Relaxed structures: W(110) on Ti-ended Ti2AlN(0001) (211 MAX structure)

The metal film is strained to fit the substrate, and the learned potential PET-MAD placed it. DFT then relaxed the substrate's upper half and the film's two nearest planes, with the rest of the film rigid.

The substrate's slab alone (20 Al, 20 N and 40 Ti atoms), relaxed in r2SCAN+rVV10:
80
Lattice="0 5.1458 0 -14.8546 0 0 0 0 31.4946" pbc="T T F"
Al -11.884 1.715 5.5
Al -8.913 1.715 5.5
Al -5.942 1.715 5.5
Al -2.971 1.715 5.5
Al 0 1.715 5.5
Al -13.369 4.288 5.5
Al -10.398 4.288 5.5
Al -7.427 4.288 5.5
Al -4.456 4.288 5.5
Al -1.485 4.288 5.5
Ti -13.369 0.858 7.725
Ti -10.398 0.858 7.725
Ti -7.427 0.858 7.725
Ti -4.456 0.858 7.725
Ti -1.485 0.858 7.725
Ti -11.884 3.43 7.725
Ti -8.913 3.43 7.725
Ti -5.942 3.43 7.725
Ti -2.971 3.43 7.725
Ti 0 3.43 7.725
N -11.884 0 8.906
N -8.913 0 8.906
N -5.942 0 8.906
N -2.971 0 8.906
N 0 0 8.906
N -13.369 2.573 8.906
N -10.398 2.573 8.906
N -7.427 2.573 8.906
N -4.456 2.573 8.906
N -1.485 2.573 8.906
Ti -11.884 1.715 10.068
Ti -8.913 1.715 10.068
Ti -5.942 1.715 10.068
Ti -2.971 1.715 10.068
Ti 0 1.715 10.068
Ti -13.369 4.288 10.068
Ti -10.398 4.288 10.068
Ti -7.427 4.288 10.068
Ti -4.456 4.288 10.068
Ti -1.486 4.288 10.068
Al -13.369 0.858 12.303
Al -10.398 0.858 12.303
Al -7.427 0.858 12.303
Al -4.456 0.858 12.303
Al -1.485 0.858 12.303
Al -11.884 3.431 12.303
Al -8.913 3.431 12.303
Al -5.942 3.431 12.303
Al -2.971 3.431 12.303
Al 0 3.431 12.303
Ti -11.886 1.714 14.547
Ti -8.915 1.714 14.547
Ti -5.944 1.714 14.547
Ti -2.973 1.714 14.547
Ti -0.002 1.714 14.547
Ti -13.371 4.287 14.547
Ti -10.4 4.287 14.547
Ti -7.429 4.287 14.547
Ti -4.458 4.287 14.547
Ti -1.487 4.287 14.547
N -13.371 2.571 15.709
N -10.4 2.571 15.709
N -7.429 2.571 15.709
N -4.459 2.571 15.709
N -1.488 2.571 15.709
N -11.886 5.144 15.709
N -8.915 5.144 15.709
N -5.944 5.144 15.709
N -2.973 5.144 15.709
N -0.002 5.144 15.709
Ti -13.371 0.856 16.838
Ti -10.4 0.856 16.838
Ti -7.429 0.856 16.838
Ti -4.458 0.856 16.838
Ti -1.487 0.856 16.838
Ti -11.886 3.429 16.838
Ti -8.915 3.429 16.838
Ti -5.944 3.429 16.838
Ti -2.973 3.429 16.838
Ti -0.002 3.429 16.838

The strained film alone (44 W atoms), relaxed in r2SCAN+rVV10:
44
Lattice="0 5.1458 0 -14.8546 0 0 0 0 31.4946" pbc="T T F"
W -14.219 0.456 18.969
W -11.518 0.924 18.969
W -8.817 1.392 18.969
W -6.117 1.86 18.969
W -3.416 2.328 18.969
W -0.715 2.796 18.969
W -12.869 3.263 18.969
W -10.168 3.731 18.969
W -7.467 4.199 18.969
W -4.766 4.667 18.969
W -2.065 5.135 18.969
W -6.792 0.456 21.147
W -4.092 0.924 21.147
W -1.391 1.392 21.147
W -13.545 1.859 21.147
W -10.844 2.327 21.147
W -8.143 2.795 21.147
W -5.442 3.263 21.147
W -2.741 3.731 21.147
W -0.04 4.198 21.147
W -12.194 4.666 21.147
W -9.493 5.134 21.147
W -14.22 0.456 23.408
W -11.519 0.924 23.408
W -8.818 1.391 23.408
W -6.118 1.859 23.408
W -3.417 2.327 23.408
W -0.716 2.795 23.408
W -12.87 3.263 23.408
W -10.169 3.73 23.408
W -7.468 4.198 23.408
W -4.767 4.666 23.408
W -2.066 5.134 23.408
W -6.793 0.456 25.644
W -4.092 0.924 25.644
W -1.391 1.391 25.644
W -13.545 1.859 25.644
W -10.844 2.327 25.644
W -8.143 2.795 25.644
W -5.442 3.263 25.644
W -2.741 3.73 25.644
W -0.041 4.198 25.644
W -12.194 4.666 25.644
W -9.494 5.134 25.644
